Relaxed structures: Pnnm RuSb2(010) on P6322 CaTa4O11(10-12)

5 cells of RuSb2(010) on 1 of CaTa4O11(10-12), with [100] along [1-210]; the film is strained by +4.1% and +1.9% in the plane and −1.5% along its normal. The learned potential PET-MAD placed the film on the substrate, for up to three pairs of terminations. DFT then relaxed up to 6 Å on each side of the interface, with the rest of the substrate held and the rest of the film rigid, and the same atoms of each slab alone.

The interface (10 Ca, 110 O, 35 Ru, 70 Sb and 40 Ta atoms), relaxed in r2SCAN+rVV10:
265
Lattice="6.2024 0 0 0 16.3126 0 0 0 56" pbc="T T F"
O 3.516 1.743 6.716
O 0.604 1.576 6.939
O 2.388 9.675 6.867
O 5.702 9.677 6.851
O 0.894 11.97 6.863
O 1.583 6.738 7.141
O 2.381 3.977 7.201
O 1.928 14.846 7.268
Ta 5.046 0.982 7.396
Ta 4.06 9.016 7.375
O 4.284 7.166 7.537
O 4.721 15.504 7.678
Ta 2.886 5.687 7.798
Ca 6.179 13.731 7.83
Ta 0.974 10.565 7.934
Ta 2.033 2.237 8.07
O 4.725 4.848 8.5
O 3.994 13.25 8.765
Ta 2.896 14.903 8.768
O 2.449 0.59 9.011
O 5.035 1.662 9.04
Ca 0.071 6.828 8.987
O 4.057 9.754 8.993
O 6.005 11.686 9.236
O 0.775 3.159 9.278
O 2.207 11.355 9.322
O 2.138 5.796 9.499
O 0.515 9.088 9.645
O 1.393 14.003 9.619
O 3.098 3.086 9.706
Ta 5.05 3.528 9.832
Ta 4.119 11.598 9.859
O 0.016 4.862 10.72
O 3.631 15.093 10.833
Ta 1.983 4.362 10.904
Ta 1.06 12.549 10.881
O 3.882 4.76 11.302
O 5.597 7.312 11.258
O 4.656 10.334 11.264
O 3.064 12.353 11.317
O 5.41 12.976 11.275
O 5.121 2.338 11.422
Ta 0.02 9.185 11.543
Ca 3.156 0.916 11.617
O 1 10.888 11.845
O 1.594 2.924 12.065
O 1.565 5.7 12.327
Ta 5.332 5.7 12.327
O 1.536 13.857 12.327
Ta 3.971 13.857 12.327
O 1.594 8.476 12.59
O 1 0.513 12.81
Ta 0 2.212 13.001
Ca 3.101 10.368 13.001
O 3.869 6.576 13.328
O 5.434 14.733 13.328
O 5.609 4.066 13.369
O 5.202 9.153 13.363
O 3.101 15.358 13.393
O 4.609 1.19 13.583
Ta 1.986 6.973 13.781
O 3.694 12.607 13.81
Ta 1.115 15.129 13.781
O 0 6.558 13.957
O 3.101 8.381 14.74
O 0.593 2.331 14.887
Ta 5.087 7.965 14.916
Ta 4.217 16.122 14.916
O 1.508 13.749 15.114
O 2.101 5.785 15.334
O 2.508 10.873 15.328
O 0 15.893 15.304
O 2.333 0.206 15.369
O 0.768 8.362 15.369
Ca 0 4.57 15.696
Ta 3.101 12.726 15.696
O 4.102 14.425 15.887
O 4.695 6.462 16.107
Ta 0.87 1.081 16.37
O 4.637 1.081 16.37
Ta 2.231 9.238 16.37
O 4.667 9.238 16.37
O 4.695 12.014 16.632
O 4.102 4.05 16.852
Ta 3.101 5.749 17.043
Ca 0 13.906 17.043
O 2.333 1.957 17.37
O 0 2.583 17.435
O 2.508 7.603 17.411
O 0.768 10.114 17.37
O 2.101 12.691 17.405
O 1.508 4.727 17.625
Ta 4.217 2.354 17.823
Ta 5.087 10.51 17.823
O 0.593 16.145 17.852
O 3.101 10.095 17.999
O 0 11.918 18.783
O 3.694 5.868 18.929
Ta 1.115 3.347 18.958
Ta 1.986 11.503 18.958
O 4.609 0.973 19.156
O 3.101 3.118 19.346
O 5.434 3.743 19.411
O 5.202 9.322 19.376
O 3.869 11.899 19.411
O 5.609 14.41 19.37
Ca 3.101 8.107 19.738
Ta 0 16.264 19.738
O 1 1.65 19.929
O 1.594 9.999 20.149
O 1.536 4.619 20.412
Ta 3.971 4.619 20.412
O 1.565 12.775 20.412
Ta 5.332 12.775 20.412
O 1.594 15.551 20.674
O 1.01 7.614 20.884
Ca 3.126 1.261 21.099
Ta 6.19 9.254 21.091
O 5.451 5.504 21.348
O 5.627 11.136 21.399
O 3.077 6.155 21.48
O 3.886 13.652 21.484
O 5.215 16.239 21.467
O 4.579 8.286 21.683
Ta 1.073 5.897 21.841
O 3.676 3.414 21.864
Ta 1.974 14.116 21.895
O 0.028 13.553 22.059
Ta 5.157 15.005 22.931
O 3.145 15.383 22.922
Ta 4.091 6.925 23.032
O 0.5 9.413 23.035
O 1.503 4.495 23.099
O 6.137 6.704 23.363
O 0.862 15.324 23.383
O 2.724 1.602 23.452
O 2.253 7.318 23.543
O 2.032 12.773 23.529
Ca 6.2 11.601 23.566
Ta 3.078 3.548 23.901
O 4.105 5.242 23.958
O 3.964 10.933 23.992
O 4.832 13.438 24.243
O 4.76 16.139 24.448
O 4.618 8.212 24.49
Ta 2.377 0.079 24.586
Ta 0.673 8.162 24.575
O 4.875 2.878 24.654
Ca 0.114 4.734 24.908
Ta 3.212 12.911 24.985
O 0.799 0.895 25.149
O 2.163 3.704 25.444
Ta 3.914 9.825 25.41
O 2.208 9.038 25.464
Ta 5.158 1.286 25.621
O 2.647 14.586 25.568
O 5.908 9.787 25.806
O 0.447 6.832 25.931
O 3.319 0.924 26.13
O 3.294 11.551 26.36
Sb 0.255 13.055 27.465
Sb 0.155 2.964 27.73
Sb 0.262 9.935 27.904
Sb 0.108 16.197 27.873
Sb 0.525 6.489 28.038
Ru 2.179 11.541 28.543
Ru 2.081 4.455 28.589
Ru 2.126 8.437 28.633
Ru 2.074 14.591 28.631
Ru 2.091 1.418 28.692
Sb 3.897 6.428 29.331
Sb 4.164 13.071 29.417
Sb 4.099 3.096 29.487
Sb 4.061 9.85 29.485
Sb 4.05 16.208 29.561
Sb 1.055 4.769 30.929
Sb 1.089 11.443 30.914
Sb 1.044 1.537 30.989
Sb 1.064 8.135 30.968
Sb 1.051 14.621 30.959
Ru 5.31 6.453 31.735
Ru 5.309 3.174 31.835
Ru 5.349 9.798 31.773
Ru 5.324 13.001 31.81
Ru 5.302 16.235 31.864
Sb 3.383 1.572 32.743
Sb 3.383 4.835 32.743
Sb 3.383 8.097 32.743
Sb 3.383 11.36 32.743
Sb 3.383 14.623 32.743
Sb 0.286 3.211 34.218
Sb 0.286 6.474 34.218
Sb 0.286 9.736 34.218
Sb 0.286 12.999 34.218
Sb 0.286 16.261 34.218
Ru 2.231 1.581 35.129
Ru 2.231 4.844 35.129
Ru 2.231 8.106 35.129
Ru 2.231 11.369 35.129
Ru 2.231 14.631 35.129
Sb 4.174 3.216 36.044
Sb 4.174 6.479 36.044
Sb 4.174 9.741 36.044
Sb 4.174 13.004 36.044
Sb 4.174 16.266 36.044
Sb 1.07 1.584 37.514
Sb 1.07 4.846 37.514
Sb 1.07 8.109 37.514
Sb 1.07 11.372 37.514
Sb 1.07 14.634 37.514
Ru 5.329 3.21 38.428
Ru 5.329 6.473 38.428
Ru 5.329 9.735 38.428
Ru 5.329 12.998 38.428
Ru 5.329 16.26 38.428
Sb 3.383 1.572 39.34
Sb 3.383 4.835 39.34
Sb 3.383 8.097 39.34
Sb 3.383 11.36 39.34
Sb 3.383 14.623 39.34
Sb 0.286 3.211 40.815
Sb 0.286 6.474 40.815
Sb 0.286 9.736 40.815
Sb 0.286 12.999 40.815
Sb 0.286 16.261 40.815
Ru 2.231 1.581 41.726
Ru 2.231 4.844 41.726
Ru 2.231 8.106 41.726
Ru 2.231 11.369 41.726
Ru 2.231 14.631 41.726
Sb 4.174 3.216 42.64
Sb 4.174 6.479 42.64
Sb 4.174 9.741 42.64
Sb 4.174 13.004 42.64
Sb 4.174 16.266 42.64
Sb 1.07 1.584 44.11
Sb 1.07 4.846 44.11
Sb 1.07 8.109 44.11
Sb 1.07 11.372 44.11
Sb 1.07 14.634 44.11
Ru 5.34 3.215 45.029
Ru 5.34 6.477 45.029
Ru 5.34 9.74 45.029
Ru 5.34 13.002 45.029
Ru 5.34 16.265 45.029
Sb 3.399 1.586 45.902
Sb 3.399 4.849 45.902
Sb 3.399 8.111 45.902
Sb 3.399 11.373 45.902
Sb 3.399 14.636 45.902
Sb 0.289 3.212 47.458
Sb 0.289 6.475 47.458
Sb 0.289 9.737 47.458
Sb 0.289 13 47.458
Sb 0.289 16.262 47.458
Ru 2.337 1.587 48.217
Ru 2.337 4.85 48.217
Ru 2.337 8.112 48.217
Ru 2.337 11.375 48.217
Ru 2.337 14.637 48.217
Sb 4.16 3.211 49.28
Sb 4.16 6.474 49.28
Sb 4.16 9.736 49.28
Sb 4.16 12.999 49.28
Sb 4.16 16.261 49.28

The strained slab of Pnnm RuSb2(010) alone (35 Ru and 70 Sb atoms), relaxed in r2SCAN+rVV10:
105
Lattice="6.2024 0 0 0 16.3126 0 0 0 35.84" pbc="T T F"
Sb 0.385 3.235 7.101
Sb 0.386 6.493 7.104
Sb 0.386 9.753 7.104
Sb 0.385 13.01 7.101
Sb 0.388 16.279 7.104
Ru 2.174 1.605 8.186
Ru 2.175 4.864 8.188
Ru 2.174 8.124 8.19
Ru 2.175 11.384 8.188
Ru 2.174 14.643 8.186
Sb 4.204 3.232 8.905
Sb 4.202 6.492 8.907
Sb 4.203 9.753 8.907
Sb 4.204 13.014 8.905
Sb 4.201 16.279 8.904
Sb 1.064 1.601 10.437
Sb 1.066 4.863 10.438
Sb 1.066 8.124 10.441
Sb 1.066 11.386 10.438
Sb 1.064 14.648 10.437
Ru 5.338 3.232 11.317
Ru 5.337 6.493 11.317
Ru 5.337 9.755 11.317
Ru 5.338 13.017 11.317
Ru 5.337 16.281 11.316
Sb 3.398 1.597 12.235
Sb 3.398 4.859 12.235
Sb 3.398 8.122 12.235
Sb 3.398 11.384 12.235
Sb 3.398 14.647 12.235
Sb 0.3 3.236 13.71
Sb 0.3 6.498 13.71
Sb 0.3 9.761 13.71
Sb 0.3 13.023 13.71
Sb 0.3 16.286 13.71
Ru 2.245 1.606 14.621
Ru 2.245 4.868 14.621
Ru 2.245 8.131 14.621
Ru 2.245 11.393 14.621
Ru 2.245 14.656 14.621
Sb 4.188 3.241 15.536
Sb 4.188 6.503 15.536
Sb 4.188 9.766 15.536
Sb 4.188 13.028 15.536
Sb 4.188 16.291 15.536
Sb 1.085 1.608 17.006
Sb 1.085 4.871 17.006
Sb 1.085 8.133 17.006
Sb 1.085 11.396 17.006
Sb 1.085 14.658 17.006
Ru 5.344 3.235 17.921
Ru 5.344 6.497 17.921
Ru 5.344 9.76 17.921
Ru 5.344 13.022 17.921
Ru 5.344 16.285 17.921
Sb 3.398 1.597 18.832
Sb 3.398 4.859 18.832
Sb 3.398 8.122 18.832
Sb 3.398 11.384 18.832
Sb 3.398 14.647 18.832
Sb 0.3 3.236 20.307
Sb 0.3 6.498 20.307
Sb 0.3 9.761 20.307
Sb 0.3 13.023 20.307
Sb 0.3 16.286 20.307
Ru 2.245 1.606 21.218
Ru 2.245 4.868 21.218
Ru 2.245 8.131 21.218
Ru 2.245 11.393 21.218
Ru 2.245 14.656 21.218
Sb 4.188 3.241 22.132
Sb 4.188 6.503 22.132
Sb 4.188 9.766 22.132
Sb 4.188 13.028 22.132
Sb 4.188 16.291 22.132
Sb 1.085 1.608 23.602
Sb 1.085 4.871 23.602
Sb 1.085 8.133 23.602
Sb 1.085 11.396 23.602
Sb 1.085 14.658 23.602
Ru 5.355 3.239 24.521
Ru 5.355 6.502 24.521
Ru 5.355 9.764 24.521
Ru 5.355 13.027 24.521
Ru 5.355 16.289 24.521
Sb 3.413 1.61 25.394
Sb 3.413 4.873 25.394
Sb 3.413 8.135 25.394
Sb 3.413 11.398 25.394
Sb 3.413 14.661 25.394
Sb 0.304 3.237 26.95
Sb 0.304 6.499 26.95
Sb 0.304 9.762 26.95
Sb 0.304 13.024 26.95
Sb 0.304 16.287 26.95
Ru 2.351 1.612 27.709
Ru 2.351 4.874 27.709
Ru 2.351 8.137 27.709
Ru 2.351 11.399 27.709
Ru 2.351 14.662 27.709
Sb 4.174 3.236 28.772
Sb 4.174 6.498 28.772
Sb 4.174 9.761 28.772
Sb 4.174 13.023 28.772
Sb 4.174 16.286 28.772
